Relaxed structures from a DFT study of these cases:
- MoF6 adsorbed on bare C54-TiSi2(001)
- the reaction MoF6 → MoF5* + F* (with further changes of bonds) on bare C54-TiSi2(001)

They can include metastable forms and reference structures, such as a clean host or a free molecule. Learned potentials proposed many of the starting structures, and made any amorphous part.

A slab (F6MoSi64Ti32), relaxed in r2SCAN+rVV10 with the first 48 atoms held:
103
Lattice="12.5473 0 0 -1.763 12.492 0 0 0 25" pbc="T T F"
Si 4.962 0.254 6
Ti 2.242 0.781 6
Si 12.07 1.307 6
Si 9.447 1.816 6
Ti 6.727 2.342 6
Si 4.008 2.869 6
Si 1.384 3.377 6
Ti 11.212 3.904 6
Si 8.493 4.43 6
Si 5.869 4.939 6
Ti 3.15 5.465 6
Si 0.43 5.992 6
Si 10.354 6.5 6
Ti 7.634 7.027 6
Si 4.915 7.553 6
Si 2.292 8.062 6
Ti -0.428 8.588 6
Si 9.4 9.115 6
Si 6.776 9.623 6
Ti 4.057 10.15 6
Si 1.338 10.676 6
Si -1.286 11.184 6
Ti 8.542 11.711 6
Si 5.822 12.238 6
Ti 0 0 8.127
Si 9.828 0.527 8.127
Si 7.204 1.035 8.127
Ti 4.485 1.562 8.127
Si 1.765 2.088 8.127
Si 11.689 2.596 8.127
Ti 8.97 3.123 8.127
Si 6.25 3.65 8.127
Si 3.627 4.158 8.127
Ti 0.907 4.684 8.127
Si 10.735 5.211 8.127
Si 8.112 5.719 8.127
Ti 5.392 6.246 8.127
Si 2.673 6.773 8.127
Si 0.049 7.281 8.127
Ti 9.877 7.808 8.127
Si 7.158 8.334 8.127
Si 4.534 8.842 8.127
Ti 1.814 9.369 8.127
Si -0.905 9.896 8.127
Si 9.019 10.404 8.127
Ti 6.299 10.93 8.127
Si 3.58 11.457 8.127
Si 0.956 11.965 8.127
Si 3.569 0.491 10.238
Si 5.379 2.604 10.244
Si 1.808 5.769 10.237
Ti 3.593 7.819 10.241
Si 0.942 1.014 10.306
Si 8.096 2.057 10.263
Ti 2.707 3.128 10.347
Si -0.006 3.644 10.27
Si 9.875 4.155 10.299
Ti 7.145 4.716 10.275
Si 4.442 5.278 10.288
Ti -0.877 6.25 10.286
Si 8.965 6.739 10.287
Si 6.318 7.297 10.255
Si 0.867 8.358 10.274
Si 10.803 8.829 10.257
Ti 8.092 9.37 10.317
Si 5.371 9.889 10.259
Si 2.759 10.366 10.282
Ti 0.027 10.927 10.259
Si 9.861 11.465 10.272
Si 7.207 11.996 10.293
Ti 4.496 12.487 10.317
Ti 10.782 1.537 10.369
Si 7.554 3.303 12.248
Si 3.221 1.583 12.339
Si 2.223 4.673 12.326
Si 6.557 6.11 12.341
Si 5.734 1.473 12.352
Si 10.363 2.968 12.381
Ti 4.882 3.931 12.361
Si -0.356 4.854 12.363
Ti 1.308 7.057 12.407
Si 11.135 7.658 12.366
Si 8.575 7.901 12.382
Ti 5.881 8.602 12.403
Si 3.152 9.039 12.43
Si 0.524 9.627 12.383
Ti 10.307 10.123 12.364
Si 7.632 10.854 12.385
Si 5.063 11.041 12.371
Ti 2.309 11.67 12.381
Si -0.496 12.193 12.404
Ti 9.374 5.374 12.534
Si 4.018 6.628 12.463
Si 11.287 0.111 12.566
Ti 8.475 0.904 12.55
Ti 0.555 2.395 12.571
F 11.12 0.495 14.147
F 0.828 2.417 14.338
Mo 8.847 3.178 14.348
F 8.403 1.184 14.522
F 9.184 5.207 14.493
F 6.987 3.61 14.744
F 10.527 2.974 15.178

A slab (F6MoSi64Ti32), relaxed in r2SCAN+rVV10 with the first 48 atoms held:
103
Lattice="12.5473 0 0 -1.763 12.492 0 0 0 25" pbc="T T F"
Si 4.962 0.254 6
Ti 2.242 0.781 6
Si 12.07 1.307 6
Si 9.447 1.816 6
Ti 6.727 2.342 6
Si 4.008 2.869 6
Si 1.384 3.377 6
Ti 11.212 3.904 6
Si 8.493 4.43 6
Si 5.869 4.939 6
Ti 3.15 5.465 6
Si 0.43 5.992 6
Si 10.354 6.5 6
Ti 7.634 7.027 6
Si 4.915 7.553 6
Si 2.292 8.062 6
Ti -0.428 8.588 6
Si 9.4 9.115 6
Si 6.776 9.623 6
Ti 4.057 10.15 6
Si 1.338 10.676 6
Si -1.286 11.184 6
Ti 8.542 11.711 6
Si 5.822 12.238 6
Ti 0 0 8.127
Si 9.828 0.527 8.127
Si 7.204 1.035 8.127
Ti 4.485 1.562 8.127
Si 1.765 2.088 8.127
Si 11.689 2.596 8.127
Ti 8.97 3.123 8.127
Si 6.25 3.65 8.127
Si 3.627 4.158 8.127
Ti 0.907 4.684 8.127
Si 10.735 5.211 8.127
Si 8.112 5.719 8.127
Ti 5.392 6.246 8.127
Si 2.673 6.773 8.127
Si 0.049 7.281 8.127
Ti 9.877 7.808 8.127
Si 7.158 8.334 8.127
Si 4.534 8.842 8.127
Ti 1.814 9.369 8.127
Si -0.905 9.896 8.127
Si 9.019 10.404 8.127
Ti 6.299 10.93 8.127
Si 3.58 11.457 8.127
Si 0.956 11.965 8.127
Ti 6.261 -0.001 10.242
Si 0.925 1.056 10.244
Si 8.061 2.045 10.211
Ti 2.677 3.114 10.249
Si 4.32 5.1 10.236
Si 10.917 8.891 10.229
Si 2.741 10.415 10.249
Si 9.859 11.471 10.246
Si 3.541 0.561 10.289
Ti 10.753 1.568 10.279
Si 5.413 2.577 10.316
Si -0.039 3.663 10.253
Si 9.902 4.141 10.3
Ti 7.136 4.685 10.311
Si 8.861 6.679 10.293
Si 6.459 7.422 10.255
Si 0.895 8.344 10.31
Ti 8.145 9.367 10.316
Si 5.376 9.911 10.311
Ti 0.026 10.959 10.283
Si 7.219 11.935 10.26
Si 1.837 5.688 10.398
Ti 11.635 6.291 10.394
Ti 3.641 7.772 10.361
Si 5.41 6.237 11.898
Si 9.838 7.872 12.084
Si 7.596 3.122 12.249
Si 11.251 0.161 12.338
Si 3.017 9.266 12.343
Si 7.578 10.782 12.34
Si -0.394 12.392 12.346
Ti 8.531 0.761 12.37
Si 5.81 1.235 12.428
Si 3.151 1.831 12.425
Ti 0.402 2.313 12.384
Si 10.185 2.904 12.414
Si -0.455 4.693 12.422
Si 0.508 9.58 12.42
Ti 10.437 10.291 12.404
Si 4.938 11.211 12.417
Ti 2.264 11.742 12.402
Si 2.25 4.178 12.544
Ti 9.279 5.378 12.515
Ti 1.308 7.073 12.474
Ti 4.97 3.865 12.561
Ti 5.8 8.632 12.564
Si 11.463 6.729 13.303
Si 3.419 6.079 13.481
F 7.833 5.544 13.835
F 7.198 7.844 13.772
Mo 5.869 6.331 14.269
F 5.64 4.291 14.434
F 5 8.179 14.463
F 3.872 5.953 15.146
F 6.61 6.485 16.038

A slab (F6MoSi64Ti32), relaxed in r2SCAN+rVV10 with the first 48 atoms held:
103
Lattice="12.5473 0 0 -1.763 12.492 0 0 0 25" pbc="T T F"
Si 4.962 0.254 6
Ti 2.242 0.781 6
Si 12.07 1.307 6
Si 9.447 1.816 6
Ti 6.727 2.342 6
Si 4.008 2.869 6
Si 1.384 3.377 6
Ti 11.212 3.904 6
Si 8.493 4.43 6
Si 5.869 4.939 6
Ti 3.15 5.465 6
Si 0.43 5.992 6
Si 10.354 6.5 6
Ti 7.634 7.027 6
Si 4.915 7.553 6
Si 2.292 8.062 6
Ti -0.428 8.588 6
Si 9.4 9.115 6
Si 6.776 9.623 6
Ti 4.057 10.15 6
Si 1.338 10.676 6
Si -1.286 11.184 6
Ti 8.542 11.711 6
Si 5.822 12.238 6
Ti 0 0 8.127
Si 9.828 0.527 8.127
Si 7.204 1.035 8.127
Ti 4.485 1.562 8.127
Si 1.765 2.088 8.127
Si 11.689 2.596 8.127
Ti 8.97 3.123 8.127
Si 6.25 3.65 8.127
Si 3.627 4.158 8.127
Ti 0.907 4.684 8.127
Si 10.735 5.211 8.127
Si 8.112 5.719 8.127
Ti 5.392 6.246 8.127
Si 2.673 6.773 8.127
Si 0.049 7.281 8.127
Ti 9.877 7.808 8.127
Si 7.158 8.334 8.127
Si 4.534 8.842 8.127
Ti 1.814 9.369 8.127
Si -0.905 9.896 8.127
Si 9.019 10.404 8.127
Ti 6.299 10.93 8.127
Si 3.58 11.457 8.127
Si 0.956 11.965 8.127
Ti 2.693 3.117 10.244
Ti 7.189 4.678 10.239
Si 8.959 6.754 10.249
Ti 6.266 0.014 10.308
Si 3.541 0.568 10.271
Si 0.924 1.048 10.256
Ti 10.744 1.565 10.285
Si 8.021 2.121 10.282
Si 5.417 2.619 10.264
Si -0.022 3.629 10.255
Si 9.915 4.143 10.269
Si 4.451 5.226 10.298
Si 1.85 5.693 10.295
Ti -0.877 6.232 10.312
Si 6.336 7.242 10.307
Si 0.892 8.327 10.276
Si 10.796 8.839 10.256
Ti 8.097 9.375 10.322
Si 5.388 9.885 10.272
Si 2.729 10.4 10.26
Ti 0.025 10.932 10.303
Si 9.846 11.483 10.265
Si 7.216 11.989 10.257
Ti 3.603 7.816 10.43
Si 8.614 7.905 12.347
Ti 2.244 11.752 12.346
Si 11.254 0.196 12.391
Ti 8.479 0.812 12.396
Si 5.725 1.418 12.366
Si 3.17 1.844 12.417
Ti 0.457 2.334 12.412
Si 10.237 2.926 12.391
Si 7.654 3.419 12.404
Ti 4.949 3.918 12.44
Si 2.289 4.391 12.385
Si -0.353 4.776 12.354
Ti 9.457 5.462 12.394
Si 6.731 5.893 12.405
Si 11.168 7.698 12.364
Si 0.575 9.525 12.384
Ti 10.322 10.163 12.367
Si 7.568 10.849 12.371
Si 4.982 11.051 12.376
Si -0.479 12.344 12.354
Si 4.117 6.401 12.528
Ti 1.308 6.97 12.49
Ti 5.933 8.582 12.487
Si 3.099 9.315 12.518
F 1.914 6.772 14.294
F 5.631 8.062 14.301
F 3.232 8.992 14.314
Mo 3.823 7.258 15.26
F 4.405 5.508 15.478
F 2.457 7.33 16.517
F 4.885 8.095 16.537

A slab (F6MoSi64Ti32), relaxed in r2SCAN+rVV10 with the first 48 atoms held:
103
Lattice="12.5473 0 0 -1.763 12.492 0 0 0 25" pbc="T T F"
Si 4.962 0.254 6
Ti 2.242 0.781 6
Si 12.07 1.307 6
Si 9.447 1.816 6
Ti 6.727 2.342 6
Si 4.008 2.869 6
Si 1.384 3.377 6
Ti 11.212 3.904 6
Si 8.493 4.43 6
Si 5.869 4.939 6
Ti 3.15 5.465 6
Si 0.43 5.992 6
Si 10.354 6.5 6
Ti 7.634 7.027 6
Si 4.915 7.553 6
Si 2.292 8.062 6
Ti -0.428 8.588 6
Si 9.4 9.115 6
Si 6.776 9.623 6
Ti 4.057 10.15 6
Si 1.338 10.676 6
Si -1.286 11.184 6
Ti 8.542 11.711 6
Si 5.822 12.238 6
Ti 0 0 8.127
Si 9.828 0.527 8.127
Si 7.204 1.035 8.127
Ti 4.485 1.562 8.127
Si 1.765 2.088 8.127
Si 11.689 2.596 8.127
Ti 8.97 3.123 8.127
Si 6.25 3.65 8.127
Si 3.627 4.158 8.127
Ti 0.907 4.684 8.127
Si 10.735 5.211 8.127
Si 8.112 5.719 8.127
Ti 5.392 6.246 8.127
Si 2.673 6.773 8.127
Si 0.049 7.281 8.127
Ti 9.877 7.808 8.127
Si 7.158 8.334 8.127
Si 4.534 8.842 8.127
Ti 1.814 9.369 8.127
Si -0.905 9.896 8.127
Si 9.019 10.404 8.127
Ti 6.299 10.93 8.127
Si 3.58 11.457 8.127
Si 0.956 11.965 8.127
Si 2.737 10.431 10.231
Ti 4.515 12.489 10.245
Si 3.559 0.525 10.252
Si 0.929 1.04 10.254
Ti 10.758 1.585 10.323
Si 8.033 2.094 10.257
Si 5.415 2.577 10.319
Ti 2.681 3.108 10.262
Si -0.051 3.683 10.267
Si 9.87 4.2 10.291
Ti 7.159 4.674 10.311
Si 4.459 5.168 10.264
Si 1.827 5.712 10.269
Ti -0.882 6.25 10.291
Si 8.951 6.738 10.27
Si 6.304 7.304 10.298
Si 0.91 8.332 10.272
Si 10.828 8.827 10.253
Ti 8.09 9.399 10.281
Si 5.374 9.907 10.325
Ti 0.023 10.933 10.307
Si 9.864 11.462 10.259
Si 7.225 11.977 10.261
Ti 3.605 7.79 10.363
Si 3.164 1.697 12.327
Si 2.201 4.472 12.313
Si 8.689 8.052 12.279
Si 3.19 9.359 12.308
Si 11.287 0.128 12.382
Ti 8.549 0.802 12.396
Si 5.829 1.212 12.415
Ti 0.424 2.356 12.374
Si 10.253 3.05 12.398
Si 7.664 3.225 12.351
Si -0.363 4.882 12.398
Si 6.523 6.033 12.372
Si 11.235 7.665 12.38
Si 0.592 9.514 12.37
Ti 10.401 10.154 12.366
Si 7.608 10.831 12.354
Si 5.003 11.26 12.448
Ti 2.255 11.736 12.398
Si -0.494 12.374 12.37
Ti 9.324 5.535 12.544
Si 3.996 6.336 12.488
Ti 1.401 7.035 12.456
Ti 5.945 8.579 12.537
Ti 4.875 3.869 12.604
F 3.031 6.889 13.89
Mo 7.63 7.129 14.32
F 4.832 3.672 14.383
F 9.167 5.753 14.504
F 6.105 8.503 14.508
F 8.842 8.541 14.852
F 6.534 5.814 15.129

A slab (F6MoSi64Ti32), relaxed in r2SCAN+rVV10 with the first 48 atoms held:
103
Lattice="12.5473 0 0 -1.763 12.492 0 0 0 25" pbc="T T F"
Si 4.962 0.254 6
Ti 2.242 0.781 6
Si 12.07 1.307 6
Si 9.447 1.816 6
Ti 6.727 2.342 6
Si 4.008 2.869 6
Si 1.384 3.377 6
Ti 11.212 3.904 6
Si 8.493 4.43 6
Si 5.869 4.939 6
Ti 3.15 5.465 6
Si 0.43 5.992 6
Si 10.354 6.5 6
Ti 7.634 7.027 6
Si 4.915 7.553 6
Si 2.292 8.062 6
Ti -0.428 8.588 6
Si 9.4 9.115 6
Si 6.776 9.623 6
Ti 4.057 10.15 6
Si 1.338 10.676 6
Si -1.286 11.184 6
Ti 8.542 11.711 6
Si 5.822 12.238 6
Ti 0 0 8.127
Si 9.828 0.527 8.127
Si 7.204 1.035 8.127
Ti 4.485 1.562 8.127
Si 1.765 2.088 8.127
Si 11.689 2.596 8.127
Ti 8.97 3.123 8.127
Si 6.25 3.65 8.127
Si 3.627 4.158 8.127
Ti 0.907 4.684 8.127
Si 10.735 5.211 8.127
Si 8.112 5.719 8.127
Ti 5.392 6.246 8.127
Si 2.673 6.773 8.127
Si 0.049 7.281 8.127
Ti 9.877 7.808 8.127
Si 7.158 8.334 8.127
Si 4.534 8.842 8.127
Ti 1.814 9.369 8.127
Si -0.905 9.896 8.127
Si 9.019 10.404 8.127
Ti 6.299 10.93 8.127
Si 3.58 11.457 8.127
Si 0.956 11.965 8.127
Si 8.07 2.061 10.242
Si 6.298 7.318 10.237
Si 0.892 8.334 10.246
Ti 8.084 9.365 10.228
Si 9.847 11.429 10.245
Si 3.573 0.53 10.304
Si 0.905 1.084 10.253
Ti 10.747 1.551 10.327
Si 5.426 2.591 10.28
Si -0.015 3.637 10.305
Si 9.892 4.159 10.258
Ti 7.204 4.689 10.341
Si 4.485 5.193 10.286
Si 1.843 5.7 10.271
Ti 11.663 6.234 10.295
Si 8.93 6.82 10.28
Ti 3.59 7.822 10.3
Si 10.802 8.838 10.272
Si 5.343 9.907 10.265
Si 2.736 10.442 10.287
Ti 0.029 10.904 10.277
Si 7.229 11.91 10.283
Ti 4.533 12.482 10.276
Ti 2.695 3.154 10.364
Si -0.571 12.272 12.236
Si 7.794 3.186 12.34
Si 6.697 6.214 12.325
Si 0.494 9.449 12.337
Si 11.207 0.061 12.355
Ti 8.553 0.736 12.377
Si 5.838 1.364 12.377
Si 3.295 1.797 12.39
Si 10.333 3.083 12.386
Si -0.269 4.877 12.399
Ti 9.394 5.508 12.366
Si 4.082 6.394 12.362
Ti 1.376 7.037 12.355
Si 11.121 7.611 12.372
Si 8.51 8.153 12.427
Ti 5.793 8.591 12.405
Si 3.079 9.259 12.383
Ti 10.321 10.131 12.421
Si 7.641 10.565 12.433
Si 5.075 11.119 12.378
Ti 0.488 2.239 12.537
Ti 2.189 11.758 12.534
Ti 5.083 3.905 12.578
Si 2.264 4.586 12.573
F 2.379 4.2 14.159
Mo 2.183 0.689 14.319
F 5.351 4.028 14.343
F 0.611 1.994 14.51
F 1.919 11.773 14.485
F -0.773 11.667 14.688
F 3.359 1.852 15.218

A slab (F6MoSi64Ti32), relaxed in r2SCAN+rVV10 with the first 48 atoms held:
103
Lattice="12.5473 0 0 -1.763 12.492 0 0 0 25" pbc="T T F"
Si 4.962 0.254 6
Ti 2.242 0.781 6
Si 12.07 1.307 6
Si 9.447 1.816 6
Ti 6.727 2.342 6
Si 4.008 2.869 6
Si 1.384 3.377 6
Ti 11.212 3.904 6
Si 8.493 4.43 6
Si 5.869 4.939 6
Ti 3.15 5.465 6
Si 0.43 5.992 6
Si 10.354 6.5 6
Ti 7.634 7.027 6
Si 4.915 7.553 6
Si 2.292 8.062 6
Ti -0.428 8.588 6
Si 9.4 9.115 6
Si 6.776 9.623 6
Ti 4.057 10.15 6
Si 1.338 10.676 6
Si -1.286 11.184 6
Ti 8.542 11.711 6
Si 5.822 12.238 6
Ti 0 0 8.127
Si 9.828 0.527 8.127
Si 7.204 1.035 8.127
Ti 4.485 1.562 8.127
Si 1.765 2.088 8.127
Si 11.689 2.596 8.127
Ti 8.97 3.123 8.127
Si 6.25 3.65 8.127
Si 3.627 4.158 8.127
Ti 0.907 4.684 8.127
Si 10.735 5.211 8.127
Si 8.112 5.719 8.127
Ti 5.392 6.246 8.127
Si 2.673 6.773 8.127
Si 0.049 7.281 8.127
Ti 9.877 7.808 8.127
Si 7.158 8.334 8.127
Si 4.534 8.842 8.127
Ti 1.814 9.369 8.127
Si -0.905 9.896 8.127
Si 9.019 10.404 8.127
Ti 6.299 10.93 8.127
Si 3.58 11.457 8.127
Si 0.956 11.965 8.127
Ti 2.686 3.125 10.245
Si 4.499 5.152 10.225
Ti 11.656 6.246 10.248
Ti 8.097 9.369 10.246
Si 2.709 10.462 10.225
Ti 4.521 12.489 10.245
Si 3.539 0.573 10.287
Si 0.912 1.065 10.26
Si 8.059 2.057 10.26
Si 5.432 2.549 10.287
Si -0.04 3.7 10.289
Si 9.884 4.188 10.261
Ti 7.187 4.682 10.329
Si 1.845 5.696 10.329
Si 8.924 6.818 10.289
Si 6.297 7.323 10.282
Ti 3.603 7.807 10.34
Si 0.909 8.292 10.282
Si 10.83 8.8 10.288
Si 5.361 9.918 10.329
Ti 0.021 10.933 10.328
Si 9.869 11.427 10.26
Si 7.247 11.914 10.29
Ti 10.758 1.562 10.354
Si 4.122 6.244 12.287
Si 3.088 9.371 12.288
Si 11.296 0.051 12.386
Ti 8.57 0.73 12.391
Si 5.816 1.222 12.432
Si 3.153 1.9 12.432
Ti 0.399 2.391 12.391
Si 10.221 3.076 12.388
Si 7.694 3.177 12.385
Ti 5.004 3.862 12.402
Si -0.381 5.024 12.433
Ti 9.357 5.509 12.4
Si 6.667 6.15 12.377
Si 11.213 7.481 12.428
Si 8.532 8.146 12.434
Si 0.54 9.464 12.378
Ti 10.396 10.109 12.401
Si 7.595 10.58 12.439
Ti 2.202 11.751 12.402
Si -0.487 12.437 12.383
Si 2.276 4.314 12.459
Si 4.932 11.299 12.459
Ti 1.46 7.025 12.578
Ti 5.746 8.589 12.58
F 1.987 7.189 14.43
F 5.208 8.422 14.428
F 4.24 6.12 15.357
F 2.956 9.493 15.352
Mo 3.597 7.806 15.728
F 2.329 7.337 17.001
F 4.867 8.281 16.998
